Relaxed structures: F-43m NiMnSb(110) on Pm-3m VTc(110)

1 cell of NiMnSb(110) on 2 of VTc(110), with [1-10] along [1-10]; the film is strained by +2.4% and +2.4% in the plane and −2.6% along its normal. The learned potential PET-MAD placed the film on the substrate, for up to three pairs of terminations. DFT then relaxed up to 6 Å on each side of the interface, with the rest of the substrate held and the rest of the film rigid, and the same atoms of each slab alone.

The interface (6 Mn, 6 Ni, 6 Sb, 12 Tc and 12 V atoms), relaxed in r2SCAN+rVV10:
42
Lattice="0 4.247 0 -6.0062 0 0 0 0 35.84" pbc="T T F"
V -5.999 2.121 6.572
V -2.996 2.121 6.572
Tc -4.497 4.243 6.599
Tc -1.494 4.243 6.599
Tc -4.504 2.121 8.624
Tc -1.501 2.121 8.624
V -6.004 4.245 8.601
V -3.001 4.245 8.601
V -3.004 2.123 10.722
V -0.001 2.123 10.722
Tc -4.504 4.246 10.714
Tc -1.501 4.246 10.714
V -6.005 0 12.829
V -3.007 0 12.834
Tc -4.502 2.124 12.825
Tc -1.499 2.124 12.837
Tc -4.504 0.001 14.935
V -2.997 2.125 14.933
V -0.012 2.125 14.92
Tc -1.502 0.001 14.97
Tc -4.487 2.125 16.984
Tc -1.45 2.125 17.032
V -5.968 0.002 17.051
V -3.036 0.002 17.072
Ni -1.516 0.005 19.011
Mn -5.982 2.129 19.195
Sb -3.04 2.129 19.253
Mn -3.051 0.007 21.234
Sb -0.021 0.007 21.169
Ni -4.537 2.13 21.26
Ni -1.52 0.008 23.242
Mn -0.046 2.131 23.249
Sb -2.992 2.131 23.262
Mn -3.014 0.008 25.294
Sb -0.011 0.008 25.294
Ni -4.516 2.131 25.294
Ni -1.513 0.008 27.314
Sb -3.014 2.131 27.314
Mn -0.011 2.131 27.314
Mn -3.014 0.008 29.334
Sb -0.011 0.008 29.334
Ni -4.516 2.131 29.334

The strained slab of F-43m NiMnSb(110) alone (6 Mn, 6 Ni and 6 Sb atoms), relaxed in r2SCAN+rVV10:
18
Lattice="0 4.247 0 -6.0062 0 0 0 0 24" pbc="T T F"
Sb -3.009 2.134 6.81
Ni -1.565 0.01 7.028
Mn -0.095 2.133 6.985
Sb -5.971 0.01 8.929
Mn -3.043 0.01 8.919
Ni -4.507 2.133 8.935
Ni -1.504 0.009 10.968
Sb -2.984 2.133 10.973
Mn -0.026 2.132 10.962
Mn -3.012 0.008 13.01
Sb -0.009 0.008 13.01
Ni -4.513 2.132 13.01
Ni -1.51 0.008 15.03
Sb -3.012 2.132 15.03
Mn -0.009 2.132 15.03
Mn -3.012 0.008 17.05
Sb -0.009 0.008 17.05
Ni -4.513 2.132 17.05
